Relaxed structures: SrFI on WTeS

In the stack, the two sheets are strained by up to about 3% to share a cell.

The stack (F16I16S15Sr16Te15W15), relaxed in r2SCAN+rVV10:
93
Lattice="11.9944 0 0 -0.2339 11.9921 0 0 0 26.9564" pbc="T T F"
Te 6.924 0.267 6.989
Te 3.712 1.066 6.996
Te 0.5 1.863 6.993
Te 9.277 2.665 6.99
Te 6.064 3.463 6.998
Te 2.854 4.258 6.989
Te 11.629 5.064 6.986
Te 8.416 5.861 6.997
Te 5.207 6.657 6.991
Te 1.986 7.463 6.984
Te 10.767 8.26 6.994
Te 7.556 9.058 6.99
Te 4.338 9.862 6.986
Te 1.126 10.66 6.995
Te 9.907 11.458 6.993
W 11.99 0.003 8.899
W 8.773 0.805 8.894
W 5.563 1.6 8.9
W 2.349 2.403 8.901
W 11.129 3.203 8.891
W 7.917 4 8.9
W 4.699 4.802 8.902
W 1.491 5.597 8.885
W 10.268 6.401 8.899
W 7.052 7.201 8.901
W 3.843 7.995 8.885
W 0.622 8.799 8.897
W 9.405 9.597 8.898
W 6.19 10.397 8.89
W 2.975 11.198 8.898
S 6.926 0.258 10.38
S 3.714 1.065 10.388
S 0.492 1.866 10.378
S 9.283 2.663 10.382
S 6.066 3.461 10.382
S 2.847 4.263 10.386
S 11.642 5.064 10.369
S 8.419 5.86 10.384
S 5.202 6.664 10.388
S 1.995 7.455 10.356
S 10.768 8.259 10.391
S 7.554 9.066 10.378
S 4.341 9.851 10.364
S 1.127 10.659 10.391
S 9.902 11.462 10.374
I 1.788 1.669 13.983
I 7.777 1.672 13.974
I 4.719 4.669 13.975
I 10.705 4.662 13.989
I 1.656 7.67 14.009
I 7.659 7.658 13.981
I 4.608 10.676 13.995
I 10.608 10.655 13.99
Sr 4.78 1.671 15.613
Sr 10.776 1.669 15.612
Sr 1.723 4.666 15.613
Sr 7.718 4.667 15.612
Sr 4.664 7.665 15.613
Sr 10.658 7.665 15.614
Sr 1.605 10.665 15.614
Sr 7.603 10.664 15.612
F 0.309 0.169 16.953
F 3.309 0.17 16.963
F 6.308 0.169 16.954
F 9.306 0.169 16.96
F 0.252 3.167 16.961
F 3.25 3.168 16.953
F 6.249 3.167 16.961
F 9.246 3.165 16.954
F 0.192 6.163 16.953
F 3.193 6.164 16.962
F 6.189 6.165 16.953
F 9.188 6.165 16.962
F 0.134 9.164 16.965
F 3.134 9.163 16.953
F 6.132 9.163 16.961
F 9.129 9.163 16.953
Sr 1.781 1.669 18.287
Sr 7.777 1.669 18.288
Sr 4.721 4.667 18.288
Sr 10.717 4.667 18.287
Sr 1.663 7.665 18.286
Sr 7.661 7.664 18.288
Sr 4.604 10.663 18.287
Sr 10.601 10.663 18.287
I 4.778 1.669 19.941
I 10.775 1.669 19.941
I 1.721 4.667 19.941
I 7.718 4.667 19.941
I 4.661 7.665 19.941
I 10.658 7.665 19.941
I 1.604 10.663 19.941
I 7.602 10.663 19.941
